Relaxed structures from a DFT study of these cases:
- dimethylbis(methylcyclopentadienyl)hafnium adsorbed on amorphous Al2O3 with 7.2 OH per nm²
- the reaction O-H* + Hf(MeCp)2Me2 → O-Hf(MeCp)2Me* + CH4 (Hf(MeCp)2Me2 = dimethylbis(methylcyclopentadienyl)hafnium) on amorphous Al2O3 with 7.2 OH per nm²
- the reaction O-H* + Hf(MeCp)2Me2 → O-Hf(MeCp)Me2* + MeCpH (Hf(MeCp)2Me2 = dimethylbis(methylcyclopentadienyl)hafnium) on amorphous Al2O3 with 7.2 OH per nm²
- the reaction Hf(MeCp)2Me2 → Hf(MeCp)2Me* + Me* (Hf(MeCp)2Me2 = dimethylbis(methylcyclopentadienyl)hafnium) on amorphous Al2O3 with 7.2 OH per nm²

They can include metastable forms and reference structures, such as a clean host or a free molecule. Learned potentials proposed many of the starting structures, and made any amorphous part.

A slab (Al72H28O122), relaxed in r2SCAN+rVV10 with the first 104 atoms held:
222
Lattice="14.9465 0 0 -0.4733 14.8365 0 0 0 35" pbc="T T F"
H 10.179 3.767 6
H 2.469 11.185 6
H 1.038 0.044 6.199
H 8.275 7.462 6.199
H 3.041 3.541 6.731
H 10.277 10.959 6.731
O 0.355 0.411 6.761
O 10.582 3.503 6.829
O 7.592 7.829 6.761
O 2.872 10.921 6.829
H 12.92 3.476 7.071
H 5.21 10.895 7.071
O 3.419 3.941 7.52
O 10.655 11.36 7.52
H 5.532 0.909 7.611
H 12.769 8.327 7.611
O 12.959 4.206 7.703
H 6.51 6.627 7.696
O 5.249 11.624 7.703
H 13.746 14.045 7.696
O 0.907 3.279 7.923
O 9.609 5.759 7.856
O 8.144 10.697 7.923
O 1.899 13.177 7.856
O 2.869 1.349 8.008
O 5.553 1.782 8.013
O 10.105 8.767 8.008
O 12.79 9.2 8.013
O 9.796 0.95 8.106
Al 0.861 1.464 8.097
Al 9.611 2.621 8.104
O 7.967 3.343 8.13
Al 11.228 4.802 8.081
O 2.086 8.368 8.106
Al 8.097 8.883 8.097
Al 1.901 10.039 8.104
O 0.257 10.761 8.13
Al 3.518 12.22 8.081
O 6.423 5.827 8.281
O 13.659 13.245 8.281
Al 8.091 5.105 8.485
Al 0.382 12.523 8.485
Al 4.02 2.601 8.626
O 11.853 6.381 8.639
Al 11.257 10.019 8.626
O 4.143 13.8 8.639
O 14.057 1.818 8.656
O 6.348 9.236 8.656
Al 2.06 4.405 8.78
Al 10.14 7.227 8.85
Al 9.296 11.824 8.78
Al 2.43 14.646 8.85
Al 14.329 3.701 8.858
Al 6.619 11.12 8.858
O 3.364 5.818 9.201
O 10.6 13.236 9.201
Al 6.812 2.434 9.336
O 10.482 3.667 9.326
Al 14.049 9.853 9.336
O 2.772 11.086 9.326
Al 10.332 0.011 9.432
O 1.192 0.202 9.424
Al 2.622 7.429 9.432
O 8.428 7.62 9.424
O 5.396 3.583 9.509
O 0.506 5.039 9.528
Al 5.085 5.312 9.5
O 12.633 11.001 9.509
O 7.743 12.458 9.528
Al 12.322 12.73 9.5
O 2.82 3.28 9.972
O 10.057 10.698 9.972
Al 12.64 7.015 10.114
Al 4.93 14.433 10.114
O 6.635 0.832 10.174
Al 13.199 1.684 10.16
O 8.344 5.219 10.245
O 13.872 8.251 10.174
Al 5.489 9.102 10.16
O 0.634 12.638 10.245
O 11.574 0.961 10.329
O 3.864 8.38 10.329
O 13.266 3.426 10.36
O 5.556 10.844 10.36
O 3.74 0.205 10.503
O 10.977 7.623 10.503
O 8.234 2.634 10.619
O 0.524 10.053 10.619
Al 7.493 6.852 10.739
O 1.411 7.275 10.674
Al -0.217 14.27 10.739
O 8.648 14.694 10.674
Al 9.451 3.925 10.781
Al 1.741 11.344 10.781
O 5.783 6.028 10.955
O 13.02 13.446 10.955
O 13.334 5.786 11.122
O 5.624 13.205 11.122
Al 0.323 5.853 11.183
Al 7.559 13.271 11.183
O 14.385 0.993 11.252
O 6.675 8.411 11.252
Al 7.978 1.094 11.604
Al 0.268 8.512 11.604
Al 2.662 3.554 11.642
Al 9.898 10.971 11.642
Al 12.512 4.328 11.701
Al 4.802 11.746 11.701
O 10.707 4.465 11.953
O 2.996 11.883 11.953
Al 2.941 0.412 12.089
Al 11.051 0.921 12.083
Al 10.177 7.83 12.088
Al 3.341 8.339 12.083
O 1.126 4.377 12.192
O 8.62 6.933 12.21
O 8.362 11.794 12.192
O 0.911 14.351 12.209
O 4.003 4.34 12.501
O 11.24 11.758 12.502
O 9.552 1.702 12.568
O 2.819 2.1 12.577
O 0.146 6.92 12.621
O 1.841 9.119 12.568
O 10.056 9.518 12.576
O 7.383 14.338 12.621
O 12.363 2.047 12.663
Al 5.187 5.751 12.689
O 4.654 9.464 12.663
Al 12.423 13.17 12.689
O 6.64 1.695 12.771
O 13.877 9.114 12.771
Al 13.956 1.242 12.898
Al 6.246 8.66 12.898
O 3.726 6.922 13.064
O 10.963 14.341 13.065
O 11.381 7.192 13.178
O 3.671 14.61 13.179
O 6.647 4.771 13.322
O 13.884 12.189 13.321
O 12.703 4.535 13.512
O 6.234 7.069 13.533
O 4.992 11.953 13.512
O 13.471 14.488 13.533
Al 7.822 6.293 13.711
Al 0.113 13.711 13.71
Al 5.425 0.787 13.784
Al 6.649 3.112 13.831
Al 10.839 4.871 13.808
Al 12.661 8.206 13.783
Al 13.886 10.531 13.83
Al 3.13 12.289 13.809
Al 0.685 3.843 13.872
Al 7.921 11.262 13.872
O 14.489 2.511 13.962
Al 3.672 3.432 14.046
O 6.779 9.929 13.962
Al 10.91 10.852 14.047
Al 9.485 2.059 14.31
O 9.112 5.167 14.343
Al 0.342 6.879 14.325
Al 1.777 9.477 14.311
O 1.402 12.586 14.345
Al 7.579 14.297 14.326
O 5.064 2.454 14.497
Al 12.558 2.797 14.46
O 10.8 3.179 14.533
O 12.301 9.873 14.498
Al 4.849 10.214 14.46
O 3.09 10.598 14.534
H 8.691 4.255 14.658
H 0.981 11.672 14.657
O 8.081 2.935 14.798
O 2.057 3.124 14.788
O 0.11 5.204 14.806
O 0.372 10.356 14.796
O 9.295 10.543 14.787
O 7.347 12.622 14.806
O 1.336 0.051 14.917
O 9.5 0.336 14.878
O 3.965 5.084 14.908
Al 3.506 6.982 14.934
O 13.628 7.219 14.919
O 8.571 7.468 14.921
O 1.79 7.754 14.88
O 11.205 12.503 14.909
Al 10.742 14.4 14.935
O 5.918 14.636 14.919
Al 13.165 5.44 15.094
Al 5.456 12.857 15.095
O 12.312 1.103 15.174
O 4.6 8.52 15.173
O 11.39 5.757 15.341
O 3.68 13.174 15.343
Al 1.533 1.641 15.652
Al 8.771 9.061 15.653
O 13.114 3.796 15.943
H 4.015 5.031 15.879
Al 9.866 6.52 15.864
O 5.404 11.213 15.943
H 11.261 12.447 15.879
Al 2.155 13.938 15.862
H 12.673 0.973 16.06
H 4.935 8.397 16.071
H 6.208 10.825 16.348
O 3.034 0.882 16.367
H 13.915 3.407 16.35
O 10.273 8.301 16.365
O 3.599 6.673 16.691
O 10.828 14.088 16.69
O 0.334 2.18 16.788
O 7.576 9.608 16.789
H 3.594 1.16 17.091
H 10.848 8.588 17.074
O 9.173 5.868 17.29
H 3.051 7.172 17.295
O 1.457 13.292 17.289
H 10.326 14.634 17.294
H 9.297 4.951 17.528
H 1.583 12.377 17.533
H 0.186 1.659 17.578
H 7.417 9.085 17.576

A slab (Al72C14H48HfO122), relaxed in r2SCAN+rVV10 with the first 104 atoms held:
257
Lattice="14.9465 0 0 -0.4733 14.8365 0 0 0 35" pbc="T T F"
H 10.179 3.767 6
H 2.469 11.185 6
H 1.038 0.044 6.198
H 8.275 7.462 6.198
H 3.041 3.541 6.731
H 10.277 10.959 6.731
O 0.355 0.411 6.761
O 10.582 3.503 6.828
O 7.592 7.829 6.761
O 2.872 10.921 6.828
H 12.92 3.476 7.071
H 5.21 10.894 7.071
O 3.419 3.941 7.52
O 10.655 11.36 7.52
H 5.532 0.909 7.611
H 12.769 8.327 7.611
O 12.959 4.206 7.703
H 6.51 6.627 7.696
O 5.249 11.624 7.703
H 13.746 14.045 7.696
O 0.908 3.279 7.923
O 9.609 5.759 7.856
O 8.144 10.697 7.923
O 1.899 13.177 7.856
O 2.869 1.349 8.008
O 5.553 1.782 8.013
O 10.106 8.767 8.008
O 12.79 9.2 8.013
O 9.796 0.95 8.106
Al 0.861 1.464 8.097
Al 9.611 2.621 8.104
O 7.967 3.343 8.13
Al 11.228 4.802 8.081
O 2.086 8.368 8.106
Al 8.097 8.882 8.097
Al 1.901 10.039 8.104
O 0.257 10.761 8.13
Al 3.518 12.22 8.081
O 6.422 5.827 8.281
O 13.659 13.245 8.281
Al 8.092 5.105 8.485
Al 0.382 12.523 8.485
Al 4.02 2.601 8.626
O 11.853 6.381 8.639
Al 11.257 10.019 8.626
O 4.143 13.8 8.639
O 14.058 1.818 8.656
O 6.348 9.236 8.656
Al 2.06 4.405 8.78
Al 10.14 7.227 8.85
Al 9.296 11.824 8.78
Al 2.43 14.646 8.85
Al 14.329 3.702 8.858
Al 6.62 11.12 8.858
O 3.364 5.818 9.201
O 10.6 13.236 9.201
Al 6.812 2.434 9.336
O 10.482 3.667 9.326
Al 14.048 9.853 9.336
O 2.772 11.086 9.326
Al 10.332 0.011 9.432
O 1.192 0.202 9.424
Al 2.622 7.429 9.432
O 8.428 7.62 9.424
O 5.396 3.583 9.509
O 0.506 5.039 9.528
Al 5.085 5.312 9.5
O 12.633 11.001 9.509
O 7.743 12.458 9.528
Al 12.322 12.73 9.5
O 2.82 3.28 9.972
O 10.057 10.698 9.972
Al 12.64 7.015 10.114
Al 4.93 14.433 10.114
O 6.635 0.832 10.174
Al 13.199 1.684 10.16
O 8.344 5.219 10.245
O 13.872 8.251 10.174
Al 5.489 9.102 10.16
O 0.634 12.638 10.245
O 11.574 0.961 10.329
O 3.864 8.38 10.329
O 13.266 3.426 10.36
O 5.556 10.844 10.36
O 3.74 0.205 10.503
O 10.977 7.623 10.503
O 8.234 2.634 10.619
O 0.524 10.052 10.619
Al 7.493 6.852 10.739
O 1.411 7.275 10.674
Al -0.216 14.27 10.739
O 8.648 14.694 10.674
Al 9.451 3.925 10.781
Al 1.741 11.344 10.781
O 5.783 6.028 10.955
O 13.02 13.446 10.955
O 13.334 5.786 11.122
O 5.624 13.205 11.122
Al 0.322 5.853 11.183
Al 7.559 13.271 11.183
O 14.385 0.993 11.252
O 6.675 8.411 11.252
Al 7.978 1.094 11.604
Al 0.268 8.512 11.604
Al 2.665 3.546 11.636
Al 9.887 10.968 11.638
Al 12.519 4.326 11.697
Al 4.803 11.745 11.689
O 10.715 4.456 11.95
O 3.005 11.885 11.943
Al 2.867 0.391 12.089
Al 11.077 0.918 12.094
Al 10.172 7.82 12.085
Al 3.329 8.336 12.073
O 1.125 4.365 12.188
O 8.613 6.928 12.216
O 8.348 11.783 12.196
O 0.856 14.417 12.217
O 4.013 4.35 12.467
O 11.219 11.743 12.503
O 9.563 1.7 12.564
O 2.89 2.111 12.599
O 0.153 6.912 12.625
O 1.838 9.123 12.564
O 10.048 9.509 12.574
O 7.37 14.342 12.617
O 12.409 2.008 12.696
Al 5.184 5.751 12.69
O 4.642 9.463 12.654
Al 12.411 13.157 12.66
O 6.619 1.698 12.752
O 13.865 9.093 12.786
Al 14.048 1.199 12.91
Al 6.233 8.651 12.894
O 3.719 6.924 13.055
O 10.92 14.315 13.06
O 11.363 7.166 13.183
O 3.603 14.581 13.23
O 6.649 4.759 13.322
O 13.782 12.141 13.353
O 12.719 4.519 13.507
O 6.227 7.063 13.535
O 5.001 11.961 13.5
O 13.378 14.475 13.567
Al 5.418 0.763 13.735
Al 7.814 6.274 13.711
Al 6.653 3.1 13.831
Al 10.853 4.863 13.799
Al 12.646 8.184 13.785
Al 3.138 12.338 13.768
Al 0.687 3.852 13.868
Al 13.865 10.503 13.864
Al 7.915 11.241 13.874
O 14.533 2.482 14.003
Al 3.696 3.426 13.99
O 6.752 9.926 13.957
Al 10.871 10.812 14.032
Al 9.495 2.055 14.304
O 9.121 5.154 14.333
Al 0.338 6.885 14.331
Al 1.773 9.487 14.302
Al -0.218 13.58 14.279
Al 7.581 14.295 14.316
Al 4.834 10.222 14.427
O 1.431 12.666 14.389
O 5.063 2.426 14.514
Al 12.562 2.751 14.452
O 10.808 3.176 14.526
O 12.263 9.837 14.515
O 3.079 10.632 14.515
H 8.701 4.244 14.647
H 1.097 11.768 14.737
O 8.084 2.923 14.793
O 2.097 3.198 14.776
O 0.111 5.204 14.815
O 0.363 10.326 14.816
O 9.255 10.47 14.79
O 7.356 12.618 14.806
O 9.478 0.342 14.881
O 4.05 5.09 14.86
Al 3.506 6.978 14.92
O 13.618 7.204 14.924
O 1.793 7.758 14.874
O 10.951 12.464 14.922
Al 10.71 14.38 14.925
O 5.913 14.635 14.892
O 1.332 0.152 14.976
O 8.535 7.421 14.953
Al 13.168 5.418 15.089
Al 5.488 12.845 15.083
O 12.265 1.084 15.218
O 4.578 8.535 15.167
O 11.396 5.736 15.346
O 3.732 13.165 15.364
Al 1.59 1.734 15.655
Al 8.743 9.012 15.671
Al 2.281 14.097 15.674
H 4.163 5.02 15.822
O 13.119 3.767 15.938
Al 9.854 6.469 15.865
O 5.413 11.199 15.931
H 10.844 12.404 15.889
H 12.897 12.83 15.909
H 4.983 8.4 16.032
C 13.95 13.021 16.111
H 12.466 1.002 16.159
O 3.184 0.987 16.289
H 4.051 1.405 16.253
H 13.93 3.386 16.325
H 6.209 10.787 16.329
O 10.238 8.249 16.391
H 14.281 12.079 16.577
O 3.582 6.637 16.67
O 10.725 14.097 16.708
O 7.535 9.559 16.801
O 0.479 2.231 16.901
H 0.606 13.294 16.937
H 13.898 13.789 16.901
H 10.916 8.575 16.98
H 0.856 10.471 17.118
H 3.519 10.783 17.098
O 1.563 13.381 17.171
H 10.064 14.565 17.218
O 9.176 5.784 17.287
H 3.132 7.234 17.268
H 9.297 4.855 17.476
H 0.816 2.772 17.618
H 7.371 9.024 17.579
C 1.5 10.473 17.99
C 2.907 10.609 17.972
H 4.707 12.852 18.207
H 4.125 14.482 18.59
H 0.557 0.332 18.733
H 3.07 1.563 18.875
C 4.147 13.443 18.938
H 13.889 10.494 19.069
Hf 2.05 12.68 19.052
C 1.068 10.37 19.335
C 3.361 10.58 19.311
H 4.385 10.68 19.635
C 0.515 14.629 19.565
C 14.615 10.101 19.783
C 3.036 1.331 19.941
H 14.448 9.023 19.862
H 14.015 12.964 19.882
H 4.72 13.435 19.871
C 2.202 0.123 20.206
C 2.231 10.442 20.152
C -0.009 13.455 20.158
H 4.058 1.197 20.294
H 2.617 2.198 20.46
H 14.403 10.534 20.762
H 2.248 10.374 21.23
C 0.874 13.067 21.198
C 1.953 13.978 21.21
H 0.749 12.225 21.859
H 2.806 13.949 21.872
